Relaxed structures from a DFT study of gaseous SiF2I2; name: difluorodiiodosilane

They can include metastable forms and fragments. An ion may have rearranged or come apart. Learned potentials proposed many of the starting structures.

The neutral form of SiF2I2 (2 F, 2 I and 1 Si atoms, singlet), relaxed in ωB97X-D3(BJ):
5
pbc="F F F"
Si 0.134 0.052 -0.044
F 1.308 -0.781 -0.699
F 0.638 1.548 0.073
I -0.307 -0.794 2.138
I -1.773 -0.025 -1.468

The cation of SiF2I2 (2 F, 2 I and 1 Si atoms, charge +1, doublet), relaxed in ωB97X-D3(BJ):
5
pbc="F F F"
Si 0.321 0.128 -0.108
F 1.428 -0.748 -0.76
F 0.75 1.616 0.025
I -0.63 -0.808 1.893
I -1.869 -0.188 -1.05

The anion of SiF2I2 (2 F, 2 I and 1 Si atoms, charge -1, doublet), relaxed in ωB97X-D3(BJ):
5
pbc="F F F"
Si -0.151 -0.07 0.008
F 1.286 -0.757 -0.289
F 0.239 1.489 0.217
I -0.365 -0.749 2.569
I -1.01 0.088 -2.504
